Relaxed crystal structures

Cs2MgI4 (Ama2), relaxed in r2SCAN+rVV10:
{"group": "Ama2", "cell": {"a": 12.27, "b": 12.183, "c": 9.116}, "sites": [["Cs", "4a", 0, 0, 0], ["Cs", "4b", 0.25, 0.2839, 0.0575], ["Mg", "4b", 0.25, 0.2177, 0.5435], ["I", "8c", 0.0633, 0.2016, 0.3792], ["I", "4b", 0.25, 0.4145, 0.6912], ["I", "4b", 0.25, 0.058, 0.7553]]}

CsAlI4 (I-42m), relaxed in r2SCAN+rVV10:
{"group": "I-42m", "cell": {"a": 7.907, "c": 9.59}, "sites": [["Cs", "2a", 0, 0, 0], ["Al", "2b", 0, 0, 0.5], ["I", "8i", 0.1842, 0.1842, 0.3431]]}

Cs2BaI4 (I-42d), relaxed in r2SCAN+rVV10:
{"group": "I-42d", "cell": {"a": 10.811, "c": 11.179}, "sites": [["Ba", "4a", 0, 0, 0], ["Cs", "8d", 0.6122, 0.25, 0.125], ["I", "16e", 0.9285, 0.1842, 0.2885]]}

Cs2SrI4 (I-42d), relaxed in r2SCAN+rVV10:
{"group": "I-42d", "cell": {"a": 10.582, "c": 11.399}, "sites": [["Sr", "4a", 0, 0, 0], ["Cs", "8d", 0.6062, 0.25, 0.125], ["I", "16e", 0.9296, 0.1977, 0.2906]]}

Cs2Ba3I8 (C2), relaxed in r2SCAN+rVV10:
{"group": "I2", "cell": {"a": 11.371, "b": 10.51, "c": 10.949, "beta": 98.37}, "sites": [["Ba", "2a", 0, 0, 0], ["Ba", "4c", 0.3441, 0.8928, 0.2782], ["Cs", "4c", 0.2429, 0.1327, 0.6512], ["I", "4c", 0.1416, 0.3146, 0.9142], ["I", "4c", 0.0749, 0.717, 0.1861], ["I", "4c", 0.7021, 0.9617, 0.0297], ["I", "4c", 0.9112, 0.0813, 0.6892]]}

Cs2BaI4 (I-42d), relaxed in r2SCAN:
{"group": "I-42d", "cell": {"a": 10.94, "c": 11.397}, "sites": [["Ba", "4a", 0, 0, 0], ["Cs", "8d", 0.6113, 0.25, 0.125], ["I", "16e", 0.9299, 0.1869, 0.2889]]}

Cs2BaI4 (Cc), relaxed in r2SCAN+rVV10:
{"group": "Cc", "cell": {"a": 10.927, "b": 15.707, "c": 9.273, "beta": 124.55}, "sites": [["Cs", "4a", 0, 0.1258, 0], ["Cs", "4a", 0.1772, 0.1898, 0.593], ["Ba", "4a", 0.0494, 0.4347, 0.8546], ["I", "4a", 0.0705, 0.3437, 0.2227], ["I", "4a", 0.2658, 0.0071, 0.8973], ["I", "4a", 0.2938, 0.4329, 0.7244], ["I", "4a", 0.346, 0.2476, 0.0917]]}
